Relaxed structures: amorphous SiO2/HfO2 with an oxide layer of 75% Te and 25% Al

Each slab has the added oxide between SiO2 below and HfO2 above. Learned potentials melted, quenched and relaxed it. DFT then relaxed only its middle, for up to 12 steps.

A slab (Al2Hf24O111Si24Te6), relaxed in r2SCAN:
167
Lattice="10.5 0 0 0 10.5 0 0 0 30" pbc="T T F"
O 7.592 0.254 5.433
O 5.003 0.852 5.423
O 8.409 8.034 5.438
O 2.281 0.068 5.709
O 10.147 10.115 5.659
O 7.334 5.437 5.81
O 4.732 4.597 5.873
O 6.743 2.852 5.978
Si 8.635 9.6 5.96
Si 6.46 1.243 6.093
O 2.041 4.934 6.146
Si 3.574 0.929 6.221
O 3.147 2.494 6.176
O 9.927 5.965 6.243
Si 8.407 6.592 6.268
Si 6.264 4.363 6.428
Si 3.355 4.049 6.561
Si 0.918 10.482 6.607
Si 0.693 5.272 7.014
O 0.814 1.424 7.33
O 8.428 9.501 7.569
O 3.861 0.274 7.697
O 6.341 0.931 7.685
O 0.218 3.897 7.679
O 7.872 6.981 7.76
O 0.94 9.397 7.811
O 5.873 8.886 7.876
O 6.105 4.55 8.06
O 3.555 4.084 8.187
O 1.153 6.205 8.242
Si 7.405 8.448 8.265
Si 5.293 10.36 8.338
Si 0.314 2.493 8.42
O 9.287 2.164 8.813
Si 4.897 4.13 9.1
Si 0.52 9.403 9.402
O 9.721 10.304 9.715
O 1.142 2.723 9.815
Si 0.998 6.546 9.79
O 5.14 0.095 9.9
O 5.186 2.74 9.86
O 0.121 7.895 9.854
O 7.495 8.606 9.893
Si 8.948 1.172 10.074
O 7.367 1.227 10.235
O 4.944 5.307 10.17
O 1.75 9.959 10.302
O 0.316 5.23 10.482
O 2.424 6.786 10.541
Si 5.814 1.431 10.551
Si 1.118 3.89 10.968
O 2.637 4.321 11.344
Si 7.156 8.281 11.444
O 6.686 6.742 11.46
O 9.422 1.497 11.587
Si 5.574 5.621 11.608
Si 2.799 5.874 11.854
Si 1.984 10.076 11.915
O 5.485 1.311 12.122
O 6.066 9.229 12.156
O 3.557 9.992 12.245
O 0.418 3.405 12.343
O 6.241 4.337 12.333
O 1.419 1.013 12.442
O 4.293 6.168 12.436
O 8.457 8.247 12.451
Si 0.068 1.86 12.644
O 1.181 8.933 12.678
Si 5.041 10.363 12.751
O 1.794 6.163 13.041
Al 1.579 7.697 13.774
Si 6.71 4.314 13.896
Te 8.674 6.972 13.917
O 8.02 3.388 14.071
O 10.075 1.645 14.194
O 6.979 5.874 14.33
O 5.091 10.473 14.342
O 5.502 3.629 14.761
O 0.184 7.366 14.824
O 2.894 8.165 14.843
O 8.104 8.218 15.139
O 7.56 1.016 15.433
Te 8.906 2.345 15.521
Te 4.464 7.511 15.599
Al 5.818 0.543 15.797
O 3.737 5.722 15.764
Te 4.247 3.797 16.177
O 9.662 0.738 16.723
Te 0.788 6.898 16.696
Hf 8.331 9.611 16.667
O 6.406 9.691 16.723
O 4.905 1.676 16.812
O 10.27 5.336 16.893
O 10.028 8.276 17.161
O 4.1 8.237 17.265
O 5.441 4.426 17.401
Te 1.118 0.857 17.594
O 0.908 2.49 18.448
O 2.811 0.27 18.654
O 8.637 3.457 18.723
O 8.298 9.491 18.696
O 0.857 6.792 18.786
Hf 4.576 1.386 18.903
O 3.47 3.183 18.867
O 6.034 6.527 18.949
O 0.46 10.145 18.921
Hf 9.918 4.888 18.973
O 3.568 6.39 19.093
O 8.826 6.587 19.051
Hf 4.838 8.124 19.233
Hf 9.991 8.326 19.324
Hf 4.879 4.742 19.396
O 5.606 10.205 19.389
O 5.94 2.666 19.552
O 1.025 4.699 20.232
Hf 2.115 2.965 20.439
Hf 7.658 3.128 20.43
Hf 2.153 6.542 20.451
Hf 7.401 6.529 20.499
Hf 7.355 9.941 20.458
Hf 1.98 10.214 20.544
O 0.981 8.355 20.724
O 6.343 4.807 20.773
O 6.248 8.215 20.765
O 3.5 8.375 20.764
O 8.275 1.237 20.853
O 3.612 1.305 20.862
O 1.021 1.363 20.902
O 8.882 4.832 20.926
O 3.486 4.744 20.98
O 8.757 8.383 20.961
O 2.377 3.058 22.581
O 7.625 3.061 22.592
O 2.374 6.562 22.585
O 7.621 6.564 22.598
O 2.372 10.053 22.581
O 7.62 10.057 22.594
O 4.906 3.057 22.782
O 10.153 3.059 22.786
O 4.904 6.557 22.779
O 10.15 6.559 22.786
O 4.901 10.055 22.787
O 10.149 10.055 22.79
Hf 3.792 1.306 23.064
Hf 9.04 1.307 23.076
Hf 3.79 4.807 23.064
Hf 9.038 4.808 23.079
Hf 3.787 8.305 23.067
Hf 9.034 8.307 23.081
Hf 1.13 3.055 24.169
Hf 6.375 3.056 24.176
Hf 1.125 6.556 24.172
Hf 6.37 6.556 24.179
Hf 1.129 10.053 24.171
Hf 6.374 10.055 24.179
O 2.423 1.304 24.535
O 7.67 1.309 24.547
O 2.424 4.803 24.538
O 2.423 8.309 24.545
O 5.228 1.308 24.598
O 10.483 1.307 24.599
O 5.227 4.809 24.596
O 7.67 4.804 24.553
O 10.482 4.809 24.6
O 5.227 8.303 24.598
O 7.67 8.311 24.559
O 10.481 8.304 24.603

A slab (Al2Hf24O111Si24Te6), relaxed in r2SCAN:
167
Lattice="10.5 0 0 0 10.5 0 0 0 30" pbc="T T F"
O 1.678 7.81 5.284
O 2.26 10.498 5.517
O 1.025 2.388 5.727
O 9.948 6.637 5.75
O 1.518 5.007 5.782
O 4.038 8.484 5.936
Si 2.509 8.99 6.042
O 7.526 5.428 6.055
Si 1.042 6.544 6.066
Si 2.102 1.363 6.392
O 3.497 2.172 6.382
O 5.216 6.1 6.417
O 5.687 0.768 6.542
O 5.747 3.474 6.457
Si 0.705 3.779 6.502
O 9.637 4.157 6.475
Si 9.001 5.64 6.604
Si 6.244 4.941 6.903
Si 4.938 7.596 6.945
Si 4.978 2.168 6.997
O 6.199 8.6 7.217
O 2.074 9.091 7.595
O 1.365 6.654 7.665
Si 6.011 10.142 7.683
O 1.629 1.094 7.941
O 0.963 3.523 8.104
O 8.922 6.267 8.096
O 4.189 7.248 8.313
O 7.383 0.137 8.351
O 9.574 1.588 8.4
O 6.573 4.87 8.51
O 4.911 2.234 8.64
Si 1.471 7.997 8.59
Si 0.591 2.062 8.744
O 4.709 10.22 8.709
O 10.448 8.305 9.017
Si 8.236 1.189 9.219
Si 6.048 3.38 9.273
O 7.407 2.566 9.378
Si 9.412 7.087 9.419
Si 3.781 7.227 9.868
O 2.197 7.518 9.93
O 8.157 7.823 10.117
O 0.779 2.155 10.343
Si 4.863 9.91 10.303
O 10.103 6.087 10.511
O 8.7 0.8 10.695
O 5.466 3.726 10.729
O 2.79 3.751 10.703
O 4.197 5.928 10.663
O 4.307 8.46 10.725
O 6.4 9.593 10.72
O 3.991 0.54 11.034
Si 4.127 4.44 11.256
Si 7.421 8.495 11.383
Si 1.56 3.018 11.47
O 0.623 4.213 12.113
Si 10.423 5.717 12.071
Si 8.124 0.58 12.177
O 6.609 1.151 12.325
O 6.893 7.311 12.346
Si 3.147 0.546 12.436
O 8.293 9.455 12.367
O 2.239 1.917 12.495
O 2.177 9.729 12.495
O 0.883 6.872 12.761
O 3.962 4.445 12.871
O 9.021 5.779 12.905
Te 2.529 7.883 13.107
O 9.029 1.252 13.348
O 6.549 4.942 13.324
Si 7.548 6.259 13.431
O 4.328 0.435 13.569
Si 5.839 1.101 13.777
O 5.468 2.614 14.237
Te 5.067 4.504 14.421
O 4.08 6.448 14.611
O 0.508 0.627 14.739
O 6.869 0.399 14.79
O 2.27 8.368 14.839
O 7.46 6.748 14.943
Te 9.052 0.242 15.009
Te 1.801 1.254 15.963
O 5.473 8.383 16.134
Te 3.893 7.389 16.305
O 8.936 1.42 16.424
Al 6.702 7.068 16.491
O 0.889 2.758 16.581
O 5.193 6.08 17.044
Te 6.44 2.269 17.072
O 1.402 10.475 17.218
O 5.328 0.756 17.34
O 8.524 3.9 17.378
Al 9.865 2.751 17.529
O 5.159 3.461 17.699
O 7.732 6.832 17.813
O 10.088 1.454 18.838
O 7.253 1.835 18.776
Hf 8.605 5.359 18.825
O 10.481 3.939 18.921
O 3.106 6.463 18.875
O 3.15 1.228 19.031
Hf 4.794 5.096 19
O 10.394 6.505 18.955
O 3.271 9.223 18.97
O 3.059 3.978 19.096
O 10.156 9.399 19.147
O 6.788 9.551 19.121
Hf 4.854 0.058 19.192
Hf 1.481 0.042 19.305
O 6.76 4.627 19.375
Hf 8.523 0.143 19.477
Hf 1.492 5.332 19.487
O 5.193 6.832 20.193
O 5.162 1.569 20.502
Hf 3.248 2.601 20.538
O 8.385 6.846 20.486
Hf 3.295 7.879 20.474
Hf 10.218 7.876 20.504
Hf 6.775 8.041 20.548
Hf 10.232 2.705 20.594
Hf 6.805 2.953 20.558
O 1.402 1.499 20.753
O 8.482 1.517 20.905
O 8.628 4.064 20.942
O 1.528 6.775 20.885
O 1.556 9.265 20.932
O 4.905 4.037 20.951
O 4.948 9.275 20.99
O 1.448 4.035 21.068
O 8.508 9.32 21.051
O 3.251 2.894 22.666
O 6.753 2.894 22.667
O 10.253 2.896 22.669
O 3.252 8.144 22.655
O 6.75 8.146 22.655
O 10.253 8.149 22.653
O 3.251 0.17 22.849
O 10.253 5.421 22.849
O 6.752 0.171 22.853
O 10.252 0.175 22.851
O 3.252 5.418 22.86
O 6.753 5.418 22.859
Hf 1.501 4.303 23.15
Hf 1.501 9.556 23.137
Hf 5.001 9.554 23.135
Hf 8.502 9.557 23.136
Hf 5.002 4.304 23.151
Hf 8.503 4.303 23.151
Hf 3.252 1.636 24.245
Hf 6.752 1.636 24.247
Hf 10.252 1.637 24.249
Hf 3.252 6.892 24.242
Hf 6.753 6.893 24.241
Hf 10.253 6.891 24.236
O 1.503 2.93 24.622
O 5.001 2.929 24.62
O 8.501 2.929 24.623
O 1.501 8.182 24.608
O 5 8.183 24.609
O 8.499 8.182 24.605
O 1.502 0.487 24.668
O 5 0.487 24.666
O 8.502 0.487 24.669
O 1.498 5.742 24.671
O 5.003 5.743 24.674
O 8.506 5.743 24.671

A slab (Al2Hf24O111Si24Te6), relaxed in r2SCAN:
167
Lattice="10.5 0 0 0 10.5 0 0 0 30" pbc="T T F"
O 0.426 2.668 5.413
O 3.056 2.138 5.535
O 5.72 2.302 5.478
O 8.345 2.953 5.566
O 6.562 4.777 6.044
Si 6.883 3.196 6.173
Si 4.426 1.811 6.326
Si 9.728 3.36 6.274
Si 1.737 2.535 6.369
O 10.031 4.957 6.399
O 4.343 6.039 6.368
O 3.531 8.483 6.446
O 1.696 6.511 6.547
O 4.562 0.267 6.703
Si 3.181 6.99 6.948
O 1.871 3.975 7.137
Si 5.746 5.693 7.093
Si 0.891 5.282 7.239
O 1.403 1.349 7.445
O 6.633 6.939 7.581
Si 4.098 9.515 7.569
O 4.299 2.592 7.749
O 6.863 2.815 7.768
O 9.836 2.84 7.828
O 9.449 0.381 8.303
Si 0.095 1.511 8.401
O 5.412 4.876 8.454
O 5.341 8.984 8.458
Si 5.512 3.273 8.568
O 3.284 7.019 8.583
O 7.892 8.933 8.63
O 2.936 9.624 8.721
O 0.522 5.616 8.777
Si 6.588 8.017 8.785
Si 8.595 10.132 9.421
Si 2.769 8.259 9.613
O 0.596 1.656 9.895
O 5.374 2.702 10.014
O 1.258 7.823 10.017
Si 0.298 6.502 10.112
O 9.216 6.851 10.232
O 6.693 7.193 10.24
O 7.431 0.337 10.403
O 9.567 9.937 10.743
O 3.604 8.668 10.968
Si 7.906 6.472 11.116
O 7.602 4.836 11.248
Si 0.298 2.208 11.352
O 9.298 2.825 11.408
O 0.602 5.656 11.442
Si 5.181 2.23 11.51
O 4.715 0.684 11.595
O 1.503 3.229 11.613
Si 8.262 10.279 11.736
O 6.633 2.54 12.149
Si 7.963 3.484 12.08
Si 4.016 9.783 12.097
O 4.102 3.276 12.174
O 7.85 8.788 12.181
O 0.506 1.009 12.441
Si 2.605 3.566 12.719
O 8.338 6.522 12.764
O 2.726 10.242 12.952
O 8.366 0.655 13.06
Si 0.78 5.765 13.065
O 5.056 9.073 13.11
O 2.319 5.077 13.233
O 0.484 7.318 13.452
O 5.461 6.495 13.575
O 8.263 3.489 13.723
Te 8.987 8.057 13.73
O 2.461 2.462 13.941
Te 1.492 0.815 14.036
O 10.353 4.87 14.014
Si 5.591 7.998 14.176
Al 8.612 1.794 14.325
Te 5.573 4.728 14.403
O 7.138 8.334 14.603
O 10.312 1.807 14.827
Al 8.872 4.881 15.018
O 7.059 5.106 15.475
O 8.985 6.722 15.471
O 4.165 5.045 15.58
O 4.786 8.013 15.588
O 5.234 2.694 15.772
O 7.919 1.651 15.904
O 1.943 2.279 16.543
O 9.444 4.16 16.582
Hf 3.552 3.396 16.722
Hf 10.498 2.355 16.829
Te 1.364 6.144 16.826
Te 7.692 7.538 16.807
Te 3.753 9.12 16.819
Hf 6.437 1.854 17.114
O 9.064 8.778 17.13
O 5.406 10.459 17.127
O 2.24 7.755 17.18
O 2.549 4.944 17.617
O 10.172 0.815 17.936
O 7.901 6.217 18.228
O 4.491 2.68 18.311
O 0.179 6.235 18.311
O 4.593 8.137 18.3
O 7.515 3.183 18.497
O 3.255 10.171 18.607
O 7.309 0.636 18.729
O 0.208 3.38 18.652
Hf 9.073 4.601 18.754
O 7.305 8.65 18.933
Hf 9.125 9.905 18.947
O 0.647 9.084 19.121
Hf 5.661 9.874 19.128
Si 2.006 9.876 19.599
O 1.779 0.831 20.213
O 5.711 6.161 20.222
O 2.23 6.354 20.241
Hf 0.442 7.215 20.218
Hf 7.41 2.1 20.27
Hf 0.366 2.236 20.302
Hf 4.043 2.457 20.29
Hf 7.449 7.139 20.282
Hf 4.041 7.187 20.277
O 5.415 0.939 20.351
O 9.206 0.934 20.404
O 9.232 6.03 20.353
O 2.202 3.305 20.749
O 9.05 3.465 20.659
O 9.18 8.597 20.668
O 2.473 8.82 20.743
O 5.704 3.412 20.783
O 5.544 8.676 20.779
O 0.431 2.259 22.393
O 3.933 2.259 22.39
O 7.441 2.257 22.393
O 0.431 7.511 22.382
O 3.932 7.511 22.383
O 7.436 7.506 22.385
O 0.429 4.784 22.585
O 3.931 4.784 22.586
O 7.434 4.783 22.585
O 0.431 10.037 22.577
O 3.935 10.037 22.579
O 7.434 10.034 22.574
Hf 2.179 3.67 22.876
Hf 5.682 3.672 22.877
Hf 9.181 3.666 22.88
Hf 2.181 8.923 22.863
Hf 5.683 8.92 22.867
Hf 9.182 8.917 22.863
Hf 0.431 1.002 23.973
Hf 3.934 1.006 23.972
Hf 7.435 0.999 23.972
Hf 0.43 6.258 23.969
Hf 3.929 6.259 23.969
Hf 7.432 6.256 23.972
O 2.183 2.297 24.347
O 5.681 2.298 24.347
O 9.182 7.549 24.341
O 2.178 7.55 24.335
O 5.678 7.552 24.341
O 9.182 2.294 24.355
O 2.179 5.109 24.4
O 5.681 5.111 24.399
O 9.179 5.107 24.402
O 2.182 10.356 24.392
O 5.686 10.355 24.395
O 9.18 10.351 24.393

A slab (Al2Hf24O111Si24Te6), relaxed in r2SCAN:
167
Lattice="10.5 0 0 0 10.5 0 0 0 30" pbc="T T F"
O 8.34 2.939 5.26
O 9.342 5.638 5.5
O 2.795 9.296 5.69
O 4.373 0.968 5.848
O 0.24 7.899 5.824
O 0.444 3.66 5.858
Si 9.357 4.074 5.946
O 2.63 5.498 5.965
O 7.881 7.636 6.221
O 5.598 9.187 6.27
O 5.832 3.13 6.389
Si 9.432 7.019 6.367
Si 4.148 9.952 6.396
O 2.979 3.093 6.465
Si 1.805 4.212 6.59
O 5.072 6.774 6.558
Si 1.552 8.604 6.563
Si 4.413 2.364 6.697
Si 7.42 2.819 6.668
Si 6.339 7.835 6.835
Si 3.541 6.37 7.013
O 8.438 3.956 7.344
O 2.469 7.542 7.428
O 0.802 9.751 7.427
O 7.462 1.465 7.602
O 9.897 6.681 7.907
O 1.189 4.68 8.047
O 3.784 10.035 7.988
O 4.423 2.023 8.285
O 3.766 5.393 8.288
O 6.7 7.83 8.412
Si 0.62 0.262 8.666
O 9.77 1.144 8.652
O 1.883 1.278 8.666
Si 3.447 0.871 8.85
Si 0.252 5.694 8.908
Si 8.202 1.289 9.056
O 7.819 2.656 9.819
Si 4.187 5.466 9.87
O 5.74 5.887 9.916
O 1.092 6.647 9.877
Si 6.564 7.276 9.919
O 9.755 4.946 9.953
O 0.72 9.854 9.986
O 7.972 0.084 10.137
O 3.785 0.521 10.367
O 8.004 6.854 10.495
O 3.982 4.028 10.591
O 3.44 6.627 10.737
O 5.88 8.422 10.834
Si 8.829 5.615 11.112
Si 1.916 6.818 11.246
Si 7.552 2.9 11.394
Si 0.828 9.685 11.579
Si 8.384 0.154 11.741
O 5.996 2.717 11.718
O 8.012 4.391 11.775
Si 3.471 0.533 11.945
O 1.485 8.241 11.863
Si 4.527 3.355 11.982
O 9.816 9.979 12.117
O 1.906 0.207 12.238
O 8.41 1.736 12.164
O 9.594 6.363 12.338
Si 5.858 9.048 12.326
O 3.624 2.069 12.438
O 1.676 5.721 12.436
O 4.535 9.971 12.576
O 7.192 9.95 12.558
O 4.473 4.375 13.188
O 5.952 7.858 13.392
Te 0.246 5.792 13.765
O 6.756 5.44 14.473
O 0.427 7.343 14.612
Al 5.242 4.526 14.743
Si 6.205 6.934 14.688
O 6.122 2.938 15.112
O 3.437 1.134 15.155
Te 2.58 2.824 15.259
O 4.693 6.526 15.251
O 3.873 4.004 15.828
O 7.12 7.709 15.787
Te 6.132 1.259 15.885
O 3.034 8.912 16.285
O 9.941 2.547 16.376
O 9.772 5.149 16.672
Te 8.537 3.712 16.863
Hf 3.768 7.209 16.94
Hf 2.993 0.164 16.998
O 7.56 1.595 17.003
O 2.148 2.288 17.026
O 2.08 6.244 17.15
O 1.002 0.189 17.434
O 4.874 1.313 17.378
Te 9.666 9.714 17.419
O 5.533 5.989 17.734
Hf 6.945 7.567 17.735
O 5.258 8.67 17.782
O 0.072 8.187 17.948
Hf 0.353 6.187 18.044
Hf 0.361 2.102 18.145
O 7.99 9.253 18.423
O 9.042 3.359 18.717
O 1.097 3.993 18.667
O 8.494 6.562 18.724
O 9.594 0.524 18.9
O 3.54 10.38 19.022
O 3.66 7.3 19.161
O 3.964 3.622 19.296
Hf 5.028 1.522 19.49
Hf 5.023 5.587 19.632
Al 4.883 8.844 19.568
O 1.569 1.812 19.911
O 6.75 2.247 19.927
O 1.007 6.182 19.937
O 6.145 7.473 19.953
O 6.025 10.27 19.988
Te 2.225 3.712 20.206
Hf 8.042 0.029 20.335
O 6.696 5.011 20.477
Hf 8.137 3.515 20.646
Hf 8.004 6.859 20.632
Hf 2.408 0.036 20.748
Hf 2.343 7.31 20.747
O 1.262 8.991 20.662
O 3.906 1.593 21.135
O 3.67 5.558 21.136
O 8.719 8.782 21.059
O 3.858 8.925 21.133
O 9.015 1.736 21.151
O 9.141 5.251 21.179
O 2.59 0.055 22.803
O 7.841 0.054 22.793
O 2.59 3.554 22.802
O 7.841 3.553 22.792
O 2.591 7.053 22.804
O 7.842 7.053 22.792
O 5.116 0.049 22.998
O 10.367 0.049 22.994
O 5.116 3.549 22.998
O 10.368 3.55 22.993
O 5.116 7.048 22.996
O 10.369 7.051 22.991
Hf 4.003 1.8 23.29
Hf 9.255 1.8 23.278
Hf 4.003 5.299 23.289
Hf 9.255 5.3 23.277
Hf 4.004 8.799 23.288
Hf 9.255 8.799 23.277
Hf 1.338 0.048 24.386
Hf 6.592 0.048 24.38
Hf 1.338 3.549 24.385
Hf 6.592 3.548 24.379
Hf 1.337 7.049 24.385
Hf 6.592 7.048 24.379
O 7.885 1.802 24.75
O 7.885 5.301 24.748
O 7.884 8.801 24.747
O 0.191 1.799 24.805
O 2.632 1.802 24.762
O 5.445 1.798 24.811
O 0.191 5.3 24.807
O 2.632 5.299 24.761
O 5.445 5.299 24.81
O 0.19 8.798 24.807
O 2.633 8.802 24.759
O 5.444 8.798 24.81

A slab (Al2Hf24O111Si24Te6), relaxed in r2SCAN:
167
Lattice="10.5 0 0 0 10.5 0 0 0 30" pbc="T T F"
O 6.88 1.986 5.435
O 9.453 3.037 5.425
O 0.9 5.006 5.528
O 8.8 5.603 5.649
O 7.811 8.13 5.67
O 8.746 0.333 5.808
O 3.539 5.602 5.826
O 6.226 5.941 5.928
Si 8.409 1.913 6.011
Si 9.922 4.499 6.045
O 1.839 7.519 6.039
O 4.389 0.881 6.087
O 4.967 3.49 6.134
Si 2.026 5.938 6.292
Si 7.684 6.596 6.271
O 2.057 10.131 6.339
Si 5.539 1.998 6.358
Si 4.941 5.082 6.445
O 10.185 8.838 6.357
Si 8.664 9.329 6.418
Si 1.22 8.806 6.782
Si 3.386 0.126 7.129
O 8.416 2.32 7.582
O 10.035 4.465 7.674
O 3.985 9.291 7.815
O 5.978 1.661 7.904
O 1.813 5.718 7.893
O 7.998 6.759 7.886
O 8.048 9.364 7.938
O 4.933 5.23 8.048
O 3.024 1.074 8.372
O 1.264 8.725 8.403
O 1.68 3.224 8.471
Si 0.859 4.606 8.588
O 5.887 7.891 8.597
Si 7.259 2.281 8.697
Si 7.469 8.053 8.738
Si 4.512 8.521 9.116
O 6.785 3.721 9.22
Si 2.774 2.388 9.257
Si 5.278 4.31 9.32
O 4.175 3.149 9.497
O 7.833 1.343 9.862
O 3.888 7.247 9.988
Si 0.916 8.907 9.966
O 0.415 4.705 10.188
O 8.064 8.256 10.193
O 4.638 9.675 10.276
O 0.122 7.55 10.385
O 0.016 10.162 10.474
O 8.651 5.786 10.635
O 2.067 2.188 10.69
O 5.299 5.156 10.67
Si 9.114 7.312 10.931
O 2.213 9.104 10.924
Si 4.761 6.557 11.224
O 9.063 3.14 11.309
Si 9.641 4.648 11.254
Si 8.219 1.765 11.361
Si 3.617 9.655 11.539
O 5.965 7.632 11.615
O 3.487 0.657 12.105
O 6.797 1.815 12.13
O 8.945 0.604 12.245
Si 2.37 1.797 12.209
O 9.118 7.665 12.521
Te 10.488 10.117 12.54
O 9.697 5.177 12.829
O 4.279 6.252 12.752
O 0.975 1.256 12.871
O 3.933 8.8 12.855
O 2.955 3.028 13.12
O 6.394 9.818 13.353
Si 6.535 0.898 13.487
Te 4.782 3.518 13.55
Si 8.765 6.389 13.546
Te 5.55 7.849 13.476
O 7.177 6.246 13.6
O 5.182 1.699 13.993
O 7.755 1.416 14.433
O 9.798 9.757 14.59
O 9.323 6.768 15.067
O 4.61 3.937 15.331
O 8.958 3.687 15.669
Te 2.429 0.855 15.795
Te 8.542 1.908 16.07
Te 9.641 8.555 16.076
O 4.146 1.32 16.387
O 7.977 9.144 16.645
O 1.526 2.215 16.679
O 6.82 2.395 16.709
Al 5.033 2.786 16.663
O 2.007 9.758 16.675
O 0.927 5.802 16.891
Hf 9.663 5.144 17.003
O 8.82 6.644 18.071
O 5.146 3.503 18.247
O 8.209 0.858 18.433
O 10.333 3.818 18.357
O 3.22 7.718 18.382
O 0.428 0.605 18.571
O 5.719 0.638 18.58
O 2.918 0.787 18.646
O 2.615 4.235 18.593
O 6.278 7.589 18.639
O 0.639 7.869 18.552
O 7.746 4.365 18.685
Hf 1.913 6.167 18.67
Hf 6.996 9.547 18.658
Hf 1.672 2.424 18.823
Hf 1.9 9.496 18.817
Hf 6.936 2.44 18.942
Al 7.248 6.08 19.17
O 8.574 9.257 19.828
Hf 9.633 0.657 20.016
Hf 4.221 4.163 20.015
Hf 4.569 7.638 19.964
Hf 9.791 7.601 20.019
Hf 4.339 0.703 20.081
Hf 9.418 4.182 20.137
O 5.828 5.767 20.326
O 0.561 5.863 20.3
O 3.327 6.01 20.25
O 3.354 9.38 20.261
O 8.43 2.431 20.354
O 3.174 2.469 20.361
O 5.878 9.422 20.446
O 0.454 2.439 20.477
O 5.724 2.447 20.532
O 8.483 6.057 20.484
O 0.544 9.437 20.523
O 4.672 0.666 22.145
O 9.921 0.663 22.141
O 4.671 4.163 22.146
O 9.92 4.159 22.137
O 4.671 7.664 22.144
O 9.919 7.662 22.137
O 1.952 0.662 22.336
O 7.202 0.668 22.34
O 1.951 4.165 22.333
O 7.2 4.166 22.339
O 1.95 7.663 22.337
O 7.2 7.667 22.345
Hf 0.837 2.413 22.618
Hf 6.086 2.416 22.628
Hf 0.838 5.912 22.619
Hf 6.088 5.916 22.629
Hf 0.838 9.413 22.621
Hf 6.089 9.417 22.627
Hf 3.424 0.663 23.728
Hf 8.675 0.665 23.728
Hf 3.422 4.163 23.728
Hf 8.676 4.163 23.726
Hf 3.425 7.662 23.729
Hf 8.678 7.664 23.729
O 2.279 2.416 24.144
O 4.722 2.413 24.105
O 9.974 2.414 24.098
O 2.279 5.913 24.15
O 4.723 5.915 24.104
O 9.974 5.911 24.094
O 4.722 9.413 24.101
O 9.974 9.409 24.097
O 7.531 2.417 24.153
O 7.533 5.914 24.155
O 2.28 9.414 24.151
O 7.532 9.42 24.155
